Relaxed structures: Pb(001) on W2C(101) (ζ-Fe2N structure)

The metal film is strained to fit the substrate, and the learned potential PET-MAD placed it. DFT then relaxed the substrate's upper half and the film's two nearest planes, with the rest of the film rigid.

The interface (36 C, 40 Pb and 72 W atoms), relaxed in r2SCAN+rVV10:
148
Lattice="-7.0126 0 0 0 -18.1932 0 0 0 30.1289" pbc="T T F"
C -4.879 -14.415 5.5
C -4.879 -8.351 5.5
C -4.879 -2.286 5.5
C -1.377 -15.95 5.686
W -6.372 -15.926 5.741
C -1.356 -12.895 5.712
W -6.372 -9.861 5.741
C -1.377 -9.886 5.686
C -1.356 -6.831 5.712
W -6.372 -3.797 5.741
C -1.377 -3.821 5.686
C -1.356 -0.767 5.712
W -6.339 -12.894 5.764
W -6.339 -6.83 5.764
W -6.339 -0.765 5.764
W -3.362 -15.802 6.168
W -3.344 -13.035 6.175
W -3.362 -9.738 6.168
W -3.344 -6.97 6.175
W -3.362 -3.673 6.168
W -3.344 -0.906 6.175
W -1.197 -17.451 7.227
W -1.201 -14.427 7.194
W -1.197 -11.386 7.227
W -1.201 -8.363 7.194
W -1.197 -5.322 7.227
W -1.201 -2.298 7.194
C -3.292 -17.444 7.456
C -3.292 -11.38 7.456
C -3.292 -5.315 7.456
W -5.376 -17.431 7.699
W -5.376 -11.367 7.699
W -5.376 -5.303 7.699
W -5.358 -14.444 7.8
W -5.358 -8.379 7.8
W -5.358 -2.315 7.8
W -3.115 -15.932 8.934
W -3.112 -12.885 8.939
W -3.115 -9.867 8.934
W -3.112 -6.82 8.939
W -3.115 -3.803 8.934
W -3.112 -0.756 8.939
C -1.658 -14.425 9.223
C -5.175 -12.863 9.216
C -1.658 -8.361 9.223
C -5.175 -6.798 9.216
C -1.658 -2.296 9.223
C -5.175 -0.734 9.216
W -0.185 -15.906 9.523
W -0.227 -12.874 9.477
W -0.185 -9.842 9.523
W -0.227 -6.809 9.477
W -0.185 -3.777 9.523
W -0.227 -0.745 9.477
W -4.987 -17.466 10.733
W -5.039 -14.426 10.668
W -4.987 -11.403 10.734
W -5.044 -8.364 10.675
W -4.994 -5.341 10.733
W -5.051 -2.296 10.667
C -0.074 -17.442 10.944
C -0.073 -5.319 10.949
C -3.584 -15.902 11.029
C -0.071 -11.38 10.955
C -3.589 -9.839 11.031
C -3.592 -3.778 11.022
W -2.162 -17.444 11.225
W -2.163 -11.377 11.247
W -2.155 -5.32 11.213
W -2.133 -14.384 11.272
W -2.136 -8.329 11.268
W -2.141 -2.268 11.262
W -7.004 -15.88 12.381
W -6.989 -9.82 12.399
W -0.001 -3.757 12.381
W -6.958 -0.711 12.439
W -6.948 -12.84 12.478
W -6.935 -6.772 12.474
C -5.535 -14.39 12.712
C -2.015 -12.852 12.743
C -5.525 -8.322 12.746
C -2.01 -6.779 12.717
C -5.549 -2.264 12.706
C -2.018 -0.73 12.72
W -4.104 -6.751 12.918
W -4.106 -0.7 12.931
W -4.114 -12.825 12.953
W -4.038 -15.852 13.075
W -4.036 -9.785 13.087
W -4.045 -3.721 13.066
W -1.814 -8.415 14.02
W -1.839 -2.368 14.031
W -1.933 -17.361 14.11
W -1.849 -14.491 14.054
W -1.913 -11.289 14.118
W -1.932 -5.203 14.083
W -5.943 -17.461 14.522
C -3.936 -17.497 14.505
C -0.431 -15.96 14.528
C -3.904 -11.412 14.533
C -3.917 -5.352 14.493
W -5.955 -5.298 14.549
W -5.944 -11.376 14.563
C -0.425 -9.883 14.577
C -0.441 -3.829 14.628
W -6.1 -2.316 14.647
W -6.071 -14.468 14.687
W -6.076 -8.368 14.725
Pb -3.792 -2.71 16.214
Pb -3.447 -9.371 16.311
Pb -0.964 -12.928 16.43
Pb -1.181 -6.703 16.384
Pb -0.836 -0.809 16.359
Pb -2.756 -16.105 16.689
Pb -4.422 -13.111 16.679
Pb -5.025 -6.308 17.031
Pb -5.934 -16.287 17.206
Pb -6.406 -9.863 17.36
Pb -6.802 -4.01 19.059
Pb -3.207 -3.939 19.055
Pb -4.691 -0.902 19.332
Pb -1.097 -11.894 19.434
Pb -0.871 -7.426 19.405
Pb -1.214 -0.889 19.393
Pb -1.041 -15.272 19.509
Pb -4.472 -11.552 19.535
Pb -4.506 -7.961 19.672
Pb -4.479 -15.122 19.75
Pb -6.225 -16.986 22.007
Pb -2.718 -16.986 22.007
Pb -6.225 -13.347 22.007
Pb -2.718 -13.347 22.007
Pb -6.225 -9.708 22.007
Pb -2.718 -9.708 22.007
Pb -6.225 -6.07 22.007
Pb -2.718 -6.07 22.007
Pb -6.225 -2.431 22.007
Pb -2.718 -2.431 22.007
Pb -4.471 -15.166 24.484
Pb -0.965 -15.166 24.484
Pb -4.471 -11.528 24.484
Pb -0.965 -11.528 24.484
Pb -4.471 -7.889 24.484
Pb -0.965 -7.889 24.484
Pb -4.471 -4.25 24.484
Pb -0.965 -4.25 24.484
Pb -4.471 -0.612 24.484
Pb -0.965 -0.612 24.484

The strained film alone (40 Pb atoms), relaxed in r2SCAN+rVV10:
40
Lattice="-7.0126 0 0 0 -18.1932 0 0 0 30.1289" pbc="T T F"
Pb -6.199 -17.038 17.128
Pb -2.71 -17.012 17.134
Pb -6.2 -9.672 17.141
Pb -2.661 -9.644 17.108
Pb -2.713 -6.175 17.144
Pb -6.13 -6.107 17.125
Pb -6.197 -2.412 17.112
Pb -6.242 -13.368 17.154
Pb -2.7 -13.38 17.154
Pb -2.66 -2.368 17.161
Pb -0.917 -4.28 19.343
Pb -4.396 -4.203 19.335
Pb -4.446 -15.197 19.395
Pb -0.942 -15.213 19.385
Pb -4.454 -11.521 19.359
Pb -0.964 -11.51 19.37
Pb -4.454 -7.911 19.405
Pb -0.913 -7.87 19.382
Pb -4.447 -0.618 19.391
Pb -0.935 -0.575 19.393
Pb -6.225 -16.986 22.007
Pb -2.718 -16.986 22.007
Pb -6.225 -13.347 22.007
Pb -2.718 -13.347 22.007
Pb -6.225 -9.708 22.007
Pb -2.718 -9.708 22.007
Pb -6.225 -6.07 22.007
Pb -2.718 -6.07 22.007
Pb -6.225 -2.431 22.007
Pb -2.718 -2.431 22.007
Pb -4.471 -15.166 24.484
Pb -0.965 -15.166 24.484
Pb -4.471 -11.528 24.484
Pb -0.965 -11.528 24.484
Pb -4.471 -7.889 24.484
Pb -0.965 -7.889 24.484
Pb -4.471 -4.25 24.484
Pb -0.965 -4.25 24.484
Pb -4.471 -0.612 24.484
Pb -0.965 -0.612 24.484

The substrate's slab alone (36 C and 72 W atoms), relaxed in r2SCAN+rVV10:
108
Lattice="-7.0126 0 0 0 -18.1932 0 0 0 30.1289" pbc="T T F"
C -4.879 -14.415 5.5
C -4.879 -8.351 5.5
C -4.879 -2.286 5.5
C -1.377 -15.95 5.686
W -6.372 -15.926 5.741
C -1.356 -12.895 5.712
W -6.372 -9.861 5.741
C -1.377 -9.886 5.686
C -1.356 -6.831 5.712
W -6.372 -3.797 5.741
C -1.377 -3.821 5.686
C -1.356 -0.767 5.712
W -6.339 -12.894 5.763
W -6.339 -6.83 5.763
W -6.339 -0.765 5.763
W -3.362 -15.802 6.168
W -3.344 -13.035 6.175
W -3.362 -9.738 6.168
W -3.344 -6.97 6.175
W -3.362 -3.673 6.168
W -3.344 -0.906 6.175
W -1.197 -17.451 7.227
W -1.201 -14.427 7.194
W -1.197 -11.386 7.227
W -1.201 -8.363 7.194
W -1.197 -5.322 7.227
W -1.201 -2.298 7.194
C -3.292 -17.444 7.456
C -3.292 -11.38 7.456
C -3.292 -5.315 7.456
W -5.376 -17.431 7.699
W -5.376 -11.367 7.699
W -5.376 -5.303 7.699
W -5.358 -14.444 7.8
W -5.358 -8.379 7.8
W -5.358 -2.315 7.8
W -3.115 -15.932 8.934
W -3.112 -12.885 8.939
W -3.115 -9.867 8.934
W -3.112 -6.82 8.939
W -3.115 -3.803 8.934
W -3.112 -0.756 8.939
C -1.658 -14.425 9.223
C -5.175 -12.863 9.216
C -1.658 -8.361 9.223
C -5.175 -6.798 9.216
C -1.658 -2.296 9.223
C -5.175 -0.734 9.216
W -0.185 -15.906 9.523
W -0.227 -12.874 9.477
W -0.185 -9.842 9.523
W -0.227 -6.809 9.477
W -0.185 -3.777 9.523
W -0.227 -0.745 9.477
W -4.987 -17.469 10.721
W -5.046 -14.43 10.67
W -4.987 -11.405 10.721
W -5.046 -8.366 10.67
W -4.987 -5.34 10.721
W -5.046 -2.301 10.67
C -0.073 -17.441 10.94
C -0.073 -11.377 10.94
C -0.073 -5.312 10.94
C -3.595 -15.916 11.041
C -3.595 -9.851 11.041
C -3.595 -3.787 11.041
W -2.156 -17.442 11.244
W -2.156 -11.377 11.244
W -2.156 -5.313 11.244
W -2.166 -14.392 11.26
W -2.166 -8.327 11.26
W -2.166 -2.263 11.26
W -7.007 -15.923 12.441
W -7.007 -9.858 12.441
W -7.007 -3.794 12.441
W -6.938 -12.823 12.474
W -6.938 -6.758 12.474
W -6.938 -0.694 12.474
C -5.535 -14.398 12.695
C -1.999 -12.855 12.739
C -5.535 -8.334 12.695
C -1.999 -6.791 12.739
C -5.535 -2.269 12.695
C -1.999 -0.727 12.739
W -4.069 -12.85 12.959
W -4.069 -6.786 12.959
W -4.069 -0.721 12.959
W -4.038 -15.843 13.102
W -4.038 -9.779 13.102
W -4.038 -3.714 13.102
W -1.765 -14.582 13.938
W -1.765 -8.517 13.938
W -1.765 -2.453 13.938
W -1.939 -17.328 14.107
W -1.939 -11.264 14.107
W -1.939 -5.199 14.107
W -5.953 -17.486 14.481
C -3.922 -17.488 14.534
W -5.953 -11.422 14.481
C -3.922 -11.423 14.534
W -5.953 -5.357 14.481
C -3.922 -5.359 14.534
W -6.186 -14.403 14.584
W -6.186 -8.339 14.584
W -6.186 -2.275 14.584
C -0.437 -16.026 14.836
C -0.437 -9.962 14.836
C -0.437 -3.897 14.836

The strained film alone (40 Pb atoms), relaxed in r2SCAN+rVV10:
40
Lattice="-7.0126 0 0 0 -18.1932 0 0 0 30.1289" pbc="T T F"
Pb -6.581 -16.175 17.062
Pb -3.075 -16.175 17.062
Pb -6.581 -12.537 17.062
Pb -3.075 -12.537 17.062
Pb -6.581 -8.898 17.062
Pb -3.075 -8.898 17.062
Pb -6.581 -5.259 17.062
Pb -3.075 -5.259 17.062
Pb -6.581 -1.621 17.062
Pb -3.075 -1.621 17.062
Pb -4.829 -17.995 19.3
Pb -1.323 -17.995 19.3
Pb -4.829 -14.356 19.3
Pb -1.323 -14.356 19.3
Pb -4.829 -10.717 19.3
Pb -1.323 -10.717 19.3
Pb -4.829 -7.079 19.3
Pb -1.323 -7.079 19.3
Pb -4.829 -3.44 19.3
Pb -1.323 -3.44 19.3
Pb -6.581 -16.172 21.911
Pb -3.075 -16.172 21.911
Pb -6.581 -12.534 21.911
Pb -3.075 -12.534 21.911
Pb -6.581 -8.895 21.911
Pb -3.075 -8.895 21.911
Pb -6.581 -5.256 21.911
Pb -3.075 -5.256 21.911
Pb -6.581 -1.618 21.911
Pb -3.075 -1.618 21.911
Pb -4.828 -17.992 24.388
Pb -1.321 -17.992 24.388
Pb -4.828 -14.353 24.388
Pb -1.321 -14.353 24.388
Pb -4.828 -10.714 24.388
Pb -1.321 -10.714 24.388
Pb -4.828 -7.076 24.388
Pb -1.321 -7.076 24.388
Pb -4.828 -3.437 24.388
Pb -1.321 -3.437 24.388
